Relaxed structures: F-43m BeS(110) on P63/mmc MoSe2(0001)

6 cells of BeS(110) on 10 of MoSe2(0001), with [1-1-2] along [1-100]; the film is strained by −1.8% and −3.8% in the plane and +1.7% along its normal. The learned potential PET-MAD placed the film on the substrate, for up to three pairs of terminations. DFT then relaxed up to 6 Å on each side of the interface, with the rest of the substrate held and the rest of the film rigid, and the same atoms of each slab alone.

The interface (66 Be, 40 Mo, 66 S and 80 Se atoms), relaxed in r2SCAN+rVV10:
252
Lattice="0 5.733 0 -16.5498 0 0 0 0 57.6" pbc="T T F"
Se -14.89 0.955 6.786
Se -11.58 0.955 6.786
Se -8.27 0.955 6.786
Se -4.96 0.955 6.786
Se -1.65 0.955 6.786
Se -16.545 3.822 6.786
Se -13.235 3.822 6.786
Se -9.925 3.822 6.786
Se -6.615 3.822 6.786
Se -3.305 3.822 6.786
Mo -16.547 1.91 8.441
Mo -13.237 1.91 8.441
Mo -9.927 1.91 8.441
Mo -6.617 1.91 8.441
Mo -3.307 1.91 8.441
Mo -14.892 4.777 8.441
Mo -11.582 4.777 8.441
Mo -8.272 4.777 8.441
Mo -4.962 4.777 8.441
Mo -1.652 4.777 8.441
Se -14.892 0.954 10.09
Se -11.582 0.954 10.09
Se -8.273 0.954 10.09
Se -4.963 0.954 10.09
Se -1.653 0.954 10.09
Se -16.547 3.821 10.09
Se -13.237 3.821 10.09
Se -9.928 3.821 10.09
Se -6.617 3.821 10.09
Se -3.308 3.821 10.09
Se -13.24 1.911 13.375
Se -9.93 1.911 13.375
Se -6.62 1.911 13.375
Se -3.31 1.911 13.375
Se 0 1.911 13.375
Se -14.895 4.777 13.375
Se -11.585 4.777 13.375
Se -8.275 4.777 13.375
Se -4.965 4.777 13.375
Se -1.655 4.777 13.375
Mo -14.895 0.956 15.034
Mo -11.585 0.956 15.034
Mo -8.275 0.956 15.034
Mo -4.965 0.956 15.034
Mo -1.655 0.956 15.034
Mo -13.24 3.822 15.034
Mo -9.93 3.822 15.034
Mo -6.62 3.822 15.034
Mo -3.31 3.822 15.034
Mo 0 3.822 15.034
Se -13.24 1.911 16.693
Se -9.93 1.911 16.693
Se -6.62 1.911 16.693
Se -3.31 1.911 16.693
Se 0 1.911 16.693
Se -14.895 4.777 16.693
Se -11.585 4.777 16.693
Se -8.275 4.777 16.693
Se -4.965 4.777 16.693
Se -1.655 4.777 16.693
Se -14.895 0.956 19.938
Se -11.585 0.956 19.938
Se -8.275 0.956 19.938
Se -4.965 0.956 19.938
Se -1.655 0.956 19.938
Se -13.24 3.822 19.938
Se -9.93 3.822 19.938
Se -6.62 3.822 19.938
Se -3.31 3.822 19.938
Se 0 3.822 19.938
Mo -13.24 1.911 21.597
Mo -9.93 1.911 21.597
Mo -6.62 1.911 21.597
Mo -3.31 1.911 21.597
Mo 0 1.911 21.597
Mo -14.895 4.777 21.597
Mo -11.585 4.777 21.597
Mo -8.275 4.777 21.597
Mo -4.965 4.777 21.597
Mo -1.655 4.777 21.597
Se -14.895 0.956 23.256
Se -11.585 0.956 23.256
Se -8.275 0.956 23.256
Se -4.965 0.956 23.256
Se -1.655 0.956 23.256
Se -13.24 3.822 23.256
Se -9.93 3.822 23.256
Se -6.62 3.822 23.256
Se -3.31 3.822 23.256
Se 0 3.822 23.256
Se -13.246 1.911 26.455
Se -9.919 1.902 26.477
Se -6.61 1.911 26.53
Se -3.323 1.916 26.539
Se -0.028 1.918 26.494
Se -14.915 4.778 26.468
Se -11.581 4.772 26.461
Se -8.259 4.773 26.502
Se -4.969 4.78 26.542
Se -1.677 4.787 26.522
Mo -14.895 0.963 28.118
Mo -11.596 0.951 28.117
Mo -13.243 3.821 28.111
Mo -9.936 3.818 28.13
Mo -8.282 0.948 28.159
Mo -4.97 0.957 28.201
Mo -1.657 0.961 28.182
Mo -6.631 3.818 28.19
Mo -3.312 3.826 28.194
Mo -0.004 3.83 28.153
Se -16.519 1.916 29.802
Se -13.243 1.919 29.776
Se -9.961 1.904 29.775
Se -6.645 1.903 29.849
Se -3.307 1.917 29.85
Se -14.878 4.793 29.768
Se -11.596 4.771 29.774
Se -8.312 4.774 29.82
Se -4.976 4.77 29.847
Se -1.639 4.783 29.844
S -12.238 0.309 33.141
S -3.963 0.303 33.141
S -1.212 2.216 33.145
S -6.716 4.128 33.139
S -9.474 2.225 33.161
S -14.996 4.116 33.161
Be -10.305 0.474 33.617
Be -2.03 0.463 33.608
Be -15.828 2.37 33.62
Be -7.536 2.378 33.609
Be -13.06 4.291 33.619
Be -4.785 4.287 33.612
Be -12.876 1.17 34.941
Be -4.598 1.165 34.941
Be -1.847 3.077 34.944
Be -7.357 4.99 34.938
S -14.953 1.193 35.02
S -6.675 1.198 35.016
S -12.192 3.111 35.02
Be -10.113 3.083 34.954
S -3.921 3.109 35.018
Be -15.636 4.984 34.952
S -9.434 5.025 35.018
S -1.163 5.019 35.017
S -12.2 0.253 36.738
S -3.925 0.252 36.739
S -9.44 2.164 36.744
S -1.167 2.163 36.739
S -14.958 4.072 36.744
S -6.684 4.075 36.737
Be -10.124 0.224 36.767
Be -1.851 0.222 36.766
Be -15.642 2.131 36.767
Be -7.365 2.133 36.766
Be -12.883 4.045 36.768
Be -4.609 4.045 36.767
S -14.952 1.2 38.495
Be -12.881 1.173 38.495
S -6.677 1.2 38.495
Be -4.606 1.173 38.495
S -12.194 3.111 38.495
Be -10.122 3.084 38.495
S -3.919 3.111 38.495
Be -1.847 3.084 38.495
Be -15.639 4.995 38.495
S -9.436 5.022 38.495
Be -7.364 4.995 38.495
S -1.161 5.022 38.495
S -12.194 0.245 40.244
Be -10.122 0.218 40.244
S -3.919 0.245 40.244
Be -1.847 0.218 40.244
Be -15.639 2.129 40.244
Be -7.364 2.129 40.244
S -9.436 2.156 40.244
S -1.161 2.156 40.244
Be -12.881 4.04 40.244
Be -4.606 4.04 40.244
S -14.952 4.067 40.244
S -6.677 4.067 40.244
S -14.952 1.2 41.994
Be -12.881 1.173 41.994
S -6.677 1.2 41.994
Be -4.606 1.173 41.994
S -12.194 3.111 41.994
Be -10.122 3.084 41.994
S -3.919 3.111 41.994
Be -1.847 3.084 41.994
Be -15.639 4.995 41.994
S -9.436 5.022 41.994
Be -7.364 4.995 41.994
S -1.161 5.022 41.994
S -12.194 0.245 43.743
Be -10.122 0.218 43.744
S -3.919 0.245 43.743
Be -1.847 0.218 43.744
Be -15.639 2.129 43.744
Be -7.364 2.129 43.744
S -9.436 2.156 43.743
S -1.161 2.156 43.743
Be -12.881 4.04 43.744
Be -4.606 4.04 43.744
S -14.952 4.067 43.743
S -6.677 4.067 43.743
S -14.952 1.2 45.493
Be -12.881 1.173 45.493
S -6.677 1.2 45.493
Be -4.606 1.173 45.493
S -12.194 3.111 45.493
Be -10.122 3.084 45.493
S -3.919 3.111 45.493
Be -1.847 3.084 45.493
Be -15.639 4.995 45.493
S -9.436 5.022 45.493
Be -7.364 4.995 45.493
S -1.161 5.022 45.493
Be -10.127 0.221 47.211
Be -1.852 0.221 47.211
S -12.202 0.251 47.25
S -3.927 0.251 47.25
Be -15.643 2.132 47.211
Be -7.368 2.132 47.211
S -9.444 2.162 47.25
S -1.169 2.162 47.25
Be -12.885 4.043 47.211
Be -4.61 4.043 47.211
S -14.96 4.073 47.25
S -6.685 4.073 47.25
S -14.951 1.199 48.958
Be -12.877 1.172 49.037
S -6.676 1.199 48.958
Be -4.602 1.172 49.037
S -12.193 3.111 48.958
Be -10.118 3.083 49.037
S -3.918 3.111 48.958
Be -1.843 3.083 49.037
Be -15.635 4.994 49.037
S -9.435 5.021 48.958
Be -7.36 4.994 49.037
S -1.16 5.021 48.958
Be -10.319 0.494 50.327
Be -2.044 0.494 50.327
Be -15.835 2.405 50.327
Be -7.561 2.405 50.327
Be -13.077 4.316 50.327
Be -4.802 4.316 50.327
S -12.239 0.312 50.839
S -3.964 0.312 50.839
S -9.481 2.223 50.839
S -1.206 2.223 50.839
S -14.997 4.134 50.839
S -6.722 4.134 50.839

The strained slab of F-43m BeS(110) alone (66 Be and 66 S atoms), relaxed in r2SCAN+rVV10:
132
Lattice="0 5.733 0 -16.5498 0 0 0 0 30.72" pbc="T T F"
S -12.231 0.306 6.505
S -3.957 0.307 6.504
S -9.473 2.218 6.505
S -1.199 2.218 6.505
S -14.99 4.128 6.505
S -6.715 4.13 6.504
Be -10.303 0.478 6.994
Be -2.029 0.477 6.994
Be -15.821 2.388 6.994
Be -7.545 2.389 6.994
Be -13.062 4.299 6.994
Be -4.787 4.299 6.994
Be -12.871 1.169 8.306
Be -4.596 1.169 8.305
Be -10.113 3.081 8.306
Be -1.838 3.08 8.305
Be -15.63 4.991 8.305
Be -7.354 4.992 8.305
S -14.949 1.201 8.388
S -6.673 1.201 8.387
S -12.19 3.112 8.388
S -3.915 3.112 8.387
S -9.431 5.023 8.387
S -1.157 5.023 8.387
Be -10.122 0.223 10.136
Be -1.848 0.223 10.136
S -12.198 0.253 10.105
S -3.923 0.253 10.105
Be -15.639 2.134 10.136
Be -7.364 2.134 10.136
S -9.439 2.164 10.106
S -1.165 2.164 10.105
Be -12.881 4.045 10.136
Be -4.606 4.045 10.136
S -14.956 4.075 10.105
S -6.681 4.075 10.105
S -14.95 1.2 11.861
Be -12.878 1.174 11.861
S -6.675 1.2 11.861
Be -4.603 1.174 11.861
S -12.191 3.111 11.861
Be -10.12 3.085 11.861
S -3.917 3.111 11.861
Be -1.845 3.085 11.861
Be -15.636 4.996 11.861
S -9.433 5.022 11.861
Be -7.362 4.996 11.861
S -1.158 5.022 11.861
S -12.191 0.245 13.611
Be -10.12 0.218 13.611
S -3.917 0.245 13.611
Be -1.845 0.218 13.611
Be -15.636 2.129 13.611
Be -7.362 2.129 13.611
S -9.433 2.156 13.611
S -1.158 2.156 13.611
Be -12.878 4.04 13.611
Be -4.603 4.04 13.611
S -14.95 4.067 13.611
S -6.675 4.067 13.611
S -14.95 1.2 15.36
Be -12.878 1.174 15.36
S -6.675 1.2 15.36
Be -4.603 1.174 15.36
S -12.191 3.111 15.36
Be -10.12 3.085 15.36
S -3.917 3.111 15.36
Be -1.845 3.085 15.36
Be -15.636 4.996 15.36
S -9.433 5.022 15.36
Be -7.362 4.996 15.36
S -1.158 5.022 15.36
S -12.191 0.245 17.11
Be -10.12 0.218 17.11
S -3.917 0.245 17.11
Be -1.845 0.218 17.11
Be -15.636 2.129 17.11
Be -7.362 2.129 17.11
S -9.433 2.156 17.11
S -1.158 2.156 17.11
Be -12.878 4.04 17.11
Be -4.603 4.04 17.11
S -14.95 4.067 17.11
S -6.675 4.067 17.11
S -14.95 1.2 18.859
Be -12.878 1.174 18.86
S -6.675 1.2 18.859
Be -4.603 1.174 18.86
S -12.191 3.111 18.859
Be -10.12 3.085 18.86
S -3.917 3.111 18.859
Be -1.845 3.085 18.86
Be -15.636 4.996 18.86
S -9.433 5.022 18.859
Be -7.362 4.996 18.86
S -1.158 5.022 18.859
Be -10.124 0.222 20.577
Be -1.849 0.222 20.577
S -12.199 0.252 20.616
S -3.925 0.252 20.616
Be -15.641 2.132 20.577
Be -7.366 2.132 20.577
S -9.441 2.163 20.616
S -1.166 2.163 20.616
Be -12.882 4.043 20.577
Be -4.607 4.043 20.577
S -14.958 4.074 20.616
S -6.683 4.074 20.616
S -14.949 1.2 22.324
S -6.674 1.2 22.324
S -12.191 3.111 22.324
S -3.916 3.111 22.324
S -9.432 5.022 22.324
S -1.157 5.022 22.324
Be -12.874 1.172 22.403
Be -4.599 1.172 22.403
Be -10.116 3.083 22.403
Be -1.841 3.083 22.403
Be -15.632 4.994 22.403
Be -7.357 4.994 22.403
Be -10.316 0.494 23.693
Be -2.041 0.494 23.693
Be -15.833 2.405 23.693
Be -7.558 2.405 23.693
Be -13.075 4.316 23.693
Be -4.8 4.316 23.693
S -12.236 0.312 24.205
S -3.962 0.312 24.205
S -9.478 2.223 24.205
S -1.203 2.223 24.205
S -14.995 4.134 24.205
S -6.72 4.134 24.205
